Relaxed surfaces of SrIBr (P-3m1)

Miller indices refer to the conventional cell with roughly a = 4.5 Å, c = 13.1 Å. A slab's termination, or an adsorbate's site, needn't be the most stable one. Unless it was free, the lattice is the bulk crystal's, which may come from another functional.

A (0001) slab (2 Br, 2 I and 2 Sr atoms), relaxed in r2SCAN+rVV10:
6
Lattice="4.638 0 0 -2.319 4.0166 0 0 0 25.1203" pbc="T T F"
I 0 2.678 7.7
Sr 0 0 9.572
Br 2.319 1.339 11.07
Br 0 2.678 14.05
Sr 0 0 15.549
I 2.319 1.339 17.42

A (0001) slab (2 Br, 2 I and 2 Sr atoms), relaxed in r2SCAN+rVV10:
6
Lattice="4.638 0 0 -2.319 4.0166 0 0 0 25.5214" pbc="T T F"
Br 0 2.678 7.7
Sr 0 0 9.199
I 2.319 1.339 11.07
I 0 2.678 14.451
Sr 0 0 16.323
Br 2.319 1.339 17.821
